Relaxed structures from a DFT study of an O vacancy near the interface of amorphous HfO2 on amorphous InGaZnO4

They can include metastable forms and reference structures, such as a clean host or a free molecule. Learned potentials proposed many of the starting structures, and made any amorphous part.

A periodic cell (Ga40Hf80In40O319Zn40), relaxed in HSE06:
519
Lattice="11 11 0 -11 11 0 0 0 26.3517" pbc="T T T"
O -4.936 8.42 0.119
O 6.069 8.43 0.107
O -3.099 12.083 0.061
O 7.925 12.082 0.061
In -9.277 9.332 0.238
In 1.722 9.324 0.245
O 4.376 5.74 0.429
O 4.372 16.738 0.433
O -5.8 11.096 0.479
O 5.199 11.111 0.489
Ga 0.861 4.327 0.736
O -7.566 8.289 0.66
O 3.442 8.295 0.665
Ga 0.87 15.337 0.717
In -1.384 2.099 0.932
O -0.612 5.6 0.899
In -1.425 13.14 0.908
O -0.592 16.63 0.901
Zn -5.756 13.036 0.993
Zn 5.212 13.05 1.004
O 0.197 7.971 1.132
O 0.191 18.995 1.125
O -3.313 9.796 1.512
O 7.692 9.794 1.509
Zn -4.017 7.478 1.59
Zn 6.998 7.52 1.594
O -3.792 5.411 1.685
O -3.794 16.447 1.682
In -6.149 9.562 1.805
In 4.846 9.58 1.808
In -1.288 9.519 1.876
O -10.253 10.306 1.851
O 0.745 10.298 1.859
In -9.1 12.042 1.913
In 1.885 12.044 1.913
In -1.283 20.553 1.907
O 0.748 2.835 2.013
O 1.86 5.379 1.963
Zn 7.262 11.606 2.026
O 0.753 13.841 1.986
O 1.853 16.365 1.978
Zn -3.716 11.606 2.06
In 3.649 6.625 2.195
O -7.347 13.161 2.191
O 3.641 13.157 2.211
Ga -1.988 16.531 2.244
In 3.636 17.613 2.195
Ga -1.984 5.502 2.256
O -2.219 7.442 2.334
O -2.202 18.474 2.347
O -4.402 13.423 2.388
O 6.6 13.429 2.371
Ga 0.648 17.76 2.443
Ga 0.66 6.759 2.469
O -1.76 14.689 2.639
O -1.75 3.669 2.723
O -1.75 11.913 2.682
O 9.261 11.888 2.691
O -5.643 7.746 2.778
O 5.373 7.771 2.772
O -7.782 10.434 2.822
O 3.214 10.455 2.818
Zn 2.963 3.801 2.872
Zn 2.954 14.79 2.901
Zn -4.794 15.232 2.888
Zn 6.194 15.235 2.907
O 1.988 7.835 3.108
O 1.978 18.825 3.101
O 4.52 4.917 3.443
O -5.122 10.836 3.386
O 5.877 10.86 3.394
O 4.505 15.899 3.466
Ga -9.376 9.609 3.556
Ga 1.645 9.625 3.564
O -0.521 16.938 3.644
O -0.517 5.931 3.652
Zn -6.724 11.938 3.667
Zn 4.248 11.936 3.711
Zn 8.097 13.434 3.808
Zn -2.837 13.461 3.842
In 0.106 14.851 3.795
In 0.108 3.842 3.878
O -0.71 9.299 3.934
O -0.677 20.342 3.981
O -9.746 11.578 4.082
O 1.221 11.618 4.095
O -3.34 5.981 4.543
In -1.888 7.596 4.532
O -3.311 17.008 4.544
In -1.86 18.619 4.539
O 2.033 4.045 4.558
In -0.805 11.373 4.599
O 1.995 15.009 4.586
In -5.213 7.175 4.743
In 5.819 7.215 4.738
In 10.24 11.444 4.651
Ga -4.151 10.369 4.847
Ga 6.87 10.4 4.844
O 3.707 6.887 4.921
O 3.673 17.831 4.944
O -3.723 8.636 4.987
O 7.31 8.67 4.981
O -4.206 14.282 5.043
O 6.784 14.269 5.044
O 8.21 11.688 5.249
O -0.793 13.642 5.195
O -0.572 2.582 5.348
O -2.821 11.654 5.251
O -8.968 9.399 5.431
O 2.082 9.46 5.411
O -7.23 12.679 5.373
O 3.754 12.7 5.405
In 3.653 4.891 5.512
In 3.633 15.833 5.55
Ga -3.738 4.81 5.905
Ga -3.731 15.829 5.893
In -8.888 11.552 6.028
Zn -5.546 13.156 6.048
Ga -8.001 8 6.135
Ga 3.019 8.055 6.114
In 2.024 11.62 6.085
Zn 5.451 13.146 6.073
O -5.369 5.61 6.302
O -5.025 11.071 6.325
O 5.996 11.095 6.322
O -5.35 16.642 6.283
O -1.089 7.495 6.473
O -0.034 10.738 6.497
O -1.07 18.525 6.489
O -10.895 10.912 6.609
O -6.252 8.461 6.711
O 4.766 8.488 6.721
Zn 0.377 8.791 6.765
Zn 0.401 19.818 6.791
Ga -0.375 14.043 6.946
Ga -0.096 2.927 7.139
Ga -3.268 11.957 7.096
Ga 7.783 11.988 7.097
O 0.079 4.772 7.429
O -2.702 4.912 7.426
O 1.829 7.467 7.361
O 0.069 15.76 7.41
O -2.674 15.888 7.406
O 1.829 18.421 7.401
O 3.292 4.572 7.513
Ga -6.114 10.122 7.473
Ga 4.888 10.16 7.464
Ga -1.239 6.07 7.583
O 0.993 12.916 7.603
O 3.295 15.507 7.571
Ga -1.24 17.084 7.582
Zn -5.46 6.949 7.731
Zn 5.527 6.96 7.729
O -7.864 10.683 7.689
O 3.14 10.712 7.699
O -4.543 13.227 7.708
O 6.504 13.24 7.706
O -1.757 2.147 7.815
O -1.818 13.161 7.769
O 8.463 10.542 8.036
Zn 1.728 5.642 8.051
O -2.548 10.584 8.085
Zn 1.74 16.597 8.093
In -0.611 11.379 8.433
In 10.334 11.339 8.552
O -3.849 7.299 8.709
O 7.161 7.268 8.7
O 0.582 9.532 8.842
O 0.541 20.473 8.823
In -3.179 3.456 8.925
In -3.23 14.44 8.932
Zn 1.756 2.291 8.989
O -5.261 10.406 9.038
O 5.76 10.418 9.031
Ga 4.139 4.519 9.226
Ga -8.681 9.993 9.227
Ga 2.367 9.991 9.246
Zn 2.033 13.249 9.16
O 4.491 6.422 9.26
O -0.795 6.676 9.337
In -3.459 9.199 9.282
In 7.539 9.176 9.266
Ga 4.197 15.54 9.267
O 4.474 17.454 9.262
O -0.771 17.623 9.335
Zn -5.569 12.412 9.416
Zn 5.493 12.392 9.442
O -7.219 13.674 9.442
O 3.935 13.681 9.549
O -7.43 8.927 10.021
O 3.624 8.899 10.003
O -4.949 15.44 9.985
O 6.085 15.508 9.994
O 2.355 5.421 10.068
Ga -0.124 8.326 10.069
O -9.054 11.501 10.15
O 2.379 16.386 10.113
Ga -0.132 19.271 10.07
O 2.159 11.459 10.277
O -3.875 12.926 10.289
O 7.136 12.999 10.297
O -0.914 11.911 10.393
In 6.293 6.567 10.544
Ga 3.137 7.133 10.533
O 9.971 11.876 10.48
Ga 3.124 18.137 10.543
O -2.047 3.981 10.65
In -4.709 6.619 10.557
O -1.744 9.028 10.611
O -2.018 14.931 10.599
O -1.75 19.97 10.592
Ga -1.422 5.708 10.796
Ga -1.411 16.654 10.785
O 1.25 2.792 10.872
O 1.364 13.735 10.948
O 1.373 7.903 11.067
O -4.556 8.794 11.09
O 6.462 8.762 11.082
Ga 4.894 9.822 11.115
Ga -6.124 9.857 11.088
O 1.36 18.88 11.078
O -6.118 11.69 11.211
O 5.04 11.647 11.3
In -2.676 11.673 11.363
In 8.184 11.682 11.424
In -7.773 12.867 11.434
Zn 0.647 11.625 11.549
Zn 0.567 0.587 11.582
Ga 1.644 4.432 11.572
O -2.865 6.458 11.625
In 3.392 12.839 11.57
Ga 1.69 15.391 11.635
O -2.863 17.399 11.608
Zn -4.291 14.317 11.697
Zn 6.776 14.421 11.692
O -0.034 5.241 11.901
O -6.491 6.745 11.873
O 4.515 6.72 11.864
O -0.03 16.175 11.9
O 3.418 3.925 12.093
O 3.485 14.916 12.145
In -1.16 3.239 12.479
In -1.173 14.232 12.476
In -2.444 19.434 12.534
In -2.429 8.461 12.554
O 0.29 9.962 12.561
O 0.237 20.929 12.578
O 4.219 9.404 12.796
O -6.76 9.456 12.79
Ga 4.406 5.202 12.871
O -3.087 13.168 12.888
O 7.885 13.186 12.923
Ga 4.436 16.236 12.893
Ga 1.037 8.329 12.952
O -2.947 10.516 13.006
O 8.027 10.49 13.047
Ga 1.016 19.312 12.962
O -4.871 15.505 13.135
O -0.263 1.565 13.211
O -8.447 12.025 13.226
O -0.226 12.575 13.191
O 6.164 15.558 13.16
O 2.646 12.03 13.323
O -0.642 18.461 13.341
O 1.987 6.705 13.446
O -0.63 7.5 13.355
O 1.985 17.699 13.447
Zn -5.477 8.308 13.506
Zn 5.51 8.251 13.504
O 1.121 3.912 13.57
O 1.174 14.922 13.593
Zn -3.267 5.821 13.729
Zn -3.276 16.772 13.693
O 7.211 7.614 13.823
O -3.782 7.663 13.852
O -1.634 4.621 13.985
Zn -0.7 10.731 13.96
Zn 10.251 10.721 13.97
O -1.625 15.601 13.989
Hf 0.209 5.732 14.117
Zn -7.777 10.363 14.107
Hf 0.211 16.718 14.124
Zn 3.257 10.328 14.15
Hf 1.419 2.129 14.45
Hf 1.43 13.129 14.464
Hf -3.578 11.966 14.628
O 4.229 5.514 14.698
O 1.836 8.861 14.74
Hf 7.406 11.984 14.655
O 4.234 16.522 14.72
O 1.83 19.863 14.728
O -5.348 13.259 15.085
O 5.647 13.271 15.1
Hf 2.971 7.146 15.261
O -6.294 8.21 15.332
O 4.707 8.203 15.337
Hf 2.972 18.154 15.26
O -2.028 10.889 15.375
O 8.952 10.899 15.405
Hf -5.36 15.239 15.397
Hf 5.651 15.252 15.409
O -10.341 11.321 15.505
O 0.668 11.32 15.512
O -3.672 16.175 15.645
O -3.67 5.207 15.68
O -4.91 10.831 15.725
O 6.073 10.84 15.739
O -2.56 13.354 15.713
O 8.436 13.37 15.73
O 1.636 5.668 15.818
O -8.125 13.621 15.825
O 1.633 16.679 15.82
O 0.102 2.798 15.933
O -0.806 6.02 15.905
O 2.872 13.619 15.853
O 0.102 13.792 15.937
O -0.811 17.009 15.907
O -7.671 10.759 16.018
O 3.338 10.741 16.06
Hf -1.826 4.284 16.194
Hf -1.832 15.272 16.191
Hf -6.479 12.259 16.524
Hf 4.514 12.264 16.54
Hf -0.995 1.168 16.575
Hf -0.997 12.161 16.57
Hf -9.69 9.745 16.707
Hf 1.313 9.74 16.718
Hf -5.156 9.033 16.776
Hf 5.833 9.039 16.785
O -3.482 8.042 16.946
O 7.508 8.049 16.939
O 2.395 7.86 17.135
O -0.197 8.262 17.137
O 2.397 18.868 17.13
O -0.199 19.263 17.126
O -5.62 15.298 17.337
O 5.383 15.297 17.346
Hf 0.591 6.411 17.436
Hf 0.587 17.411 17.435
Hf 1.759 3.355 17.465
Hf 1.756 14.351 17.483
O -0.125 4.344 17.648
O -0.126 15.34 17.651
O -0.516 10.608 17.811
O 10.488 10.609 17.81
O -5.904 7.416 17.92
O 5.091 7.419 17.928
O -2.693 4.625 17.964
O -5.152 12.477 18.04
O 5.849 12.48 18.048
O -2.703 15.628 17.956
Hf -1.955 8.755 18.145
Hf -1.959 19.758 18.136
Hf -4.251 6.113 18.164
O -7.53 13.286 18.246
Hf -4.26 17.114 18.169
O -1.666 1.975 18.302
O -8.732 10.274 18.337
O -1.665 12.978 18.297
O 3.47 13.285 18.265
O 2.256 10.266 18.358
O 2.095 5.149 18.544
O -5.899 9.931 18.505
O 5.098 9.932 18.521
O 2.095 16.151 18.544
O -3.038 10.404 18.558
O 7.96 10.402 18.559
O 1.034 1.991 18.652
O 1.032 12.985 18.668
Hf -7.455 8.509 19.01
Hf 3.542 8.509 19.022
Hf -5.788 14.215 19.149
O -2.871 7.19 19.214
Hf 5.218 14.219 19.158
O -2.874 18.192 19.206
Hf -1.169 3.766 19.301
O -0.409 6.143 19.321
Hf -1.174 14.77 19.301
O -0.413 17.14 19.319
Hf -1.321 11.41 19.642
Hf 9.68 11.405 19.642
O -5.159 5.296 19.708
O 1.671 7.778 19.698
Hf -4.685 11.258 19.741
Hf 6.314 11.258 19.746
Hf -8.444 11.848 19.677
Hf 2.559 11.846 19.689
O -5.162 16.293 19.709
O 1.67 18.777 19.686
O -1.011 8.99 19.969
O -1.013 19.984 19.962
O -4.167 13.505 20.169
O 6.837 13.512 20.18
Hf 1.379 5.772 20.366
O -6.447 12.278 20.363
O 4.558 12.277 20.375
Hf 1.377 16.773 20.365
O -2.357 4.767 20.539
O -2.364 15.771 20.538
O -8.002 9.928 20.608
O 2.998 9.929 20.622
O -10.466 11.173 20.606
O 0.529 11.178 20.618
O -1.28 2.187 20.745
O 0.418 4.041 20.726
O -6.738 7.603 20.658
O 4.262 7.601 20.666
O -1.29 13.193 20.748
O 0.418 15.039 20.72
O -6.825 14.83 20.795
O 4.174 14.832 20.797
Hf -1.74 6.673 20.917
O -2.89 11.171 20.918
O 8.11 11.173 20.917
Hf -1.741 17.678 20.912
Hf 0.801 9.129 21.042
Hf 0.804 20.127 21.031
O -5.007 9.925 21.436
O 5.993 9.925 21.441
O -8.726 13.004 21.382
O 2.277 13.004 21.389
Hf 4.669 5.723 21.599
Hf 4.672 16.727 21.593
Hf -3.476 3.558 21.745
O 0.162 7.031 21.747
Hf -3.483 14.553 21.737
O 0.164 18.032 21.741
Hf 0.385 2.241 21.872
O -3.07 7.83 21.873
Hf 0.385 13.238 21.868
O -3.078 18.83 21.862
O 2.544 5.93 21.98
O 2.545 16.931 21.977
Hf -6.809 9.227 22.245
O -4.489 5.222 22.288
Hf 4.191 9.229 22.255
Hf -6.876 13.335 22.32
Hf 4.129 13.336 22.324
O -4.489 16.219 22.288
Hf -3.093 9.782 22.389
Hf 7.907 9.78 22.382
O 2.084 8.687 22.605
O -0.921 9.561 22.576
O 2.086 19.689 22.596
O -0.92 20.559 22.566
O -6.956 11.23 22.841
O 4.049 11.231 22.849
O -2.052 5.63 22.86
O -4.841 13.433 22.885
O 6.167 13.438 22.895
O -2.046 16.644 22.856
O -5.91 7.394 23.085
O 5.092 7.394 23.09
O -2.268 2.884 23.227
O 4.147 4.289 23.216
O -2.288 13.9 23.235
O 4.149 15.29 23.214
Hf 1.538 6.962 23.445
Hf 1.54 17.964 23.439
O 0.609 0.822 23.452
O 0.409 3.392 23.532
O 0.606 11.822 23.454
O 0.4 14.392 23.523
Hf -3.75 6.735 23.564
Hf -3.748 17.735 23.558
O -2.484 11.118 24.018
O 8.518 11.119 24.011
O -3.757 8.779 24.111
O 7.252 8.776 24.104
Hf -1.307 4.418 24.332
O -7.745 13.114 24.297
O 3.256 13.114 24.299
Hf -1.308 15.425 24.33
Hf -0.596 10.417 24.374
Hf 10.407 10.414 24.364
O -7.024 9.275 24.499
O 3.978 9.277 24.503
O 0.101 6.02 24.594
O -4.873 11.328 24.586
O 6.131 11.327 24.595
Hf -3.678 13.006 24.571
Hf 7.34 12.997 24.567
O 0.102 17.027 24.588
O 2.964 6.351 24.694
O 2.962 17.353 24.693
O -5.108 5.864 24.892
O 0.626 8.632 24.898
Hf -6.867 11.244 24.868
Hf 4.133 11.247 24.874
O -5.102 16.864 24.889
O 0.631 19.636 24.888
Hf 1.206 2.066 25
Hf 1.201 13.069 24.997
Hf 3.988 4.37 25.179
Hf 3.992 15.371 25.175
O -2.502 6.382 25.252
Hf -6.415 7.437 25.316
Hf 4.589 7.436 25.316
O -2.496 17.373 25.252
O -2.792 3.643 25.536
O -2.778 14.634 25.564
O -5.446 14.098 25.744
Hf -3.709 10.035 25.784
Hf 7.302 10.03 25.775
O 5.545 14.101 25.756
O -0.178 0.79 25.922
O -0.28 3.326 25.945
Hf -0.835 7.272 25.861
O -1.686 9.245 25.882
O -0.193 11.809 25.923
O -0.274 14.347 25.933
Hf -0.832 18.288 25.852
O -1.687 20.248 25.866
O 2.245 3.694 26.009
O 2.249 14.699 25.998
O -8.605 11.38 26.125
O 2.387 11.378 26.124
Zn -4.166 4.818 26.24
Zn -4.148 15.838 26.237
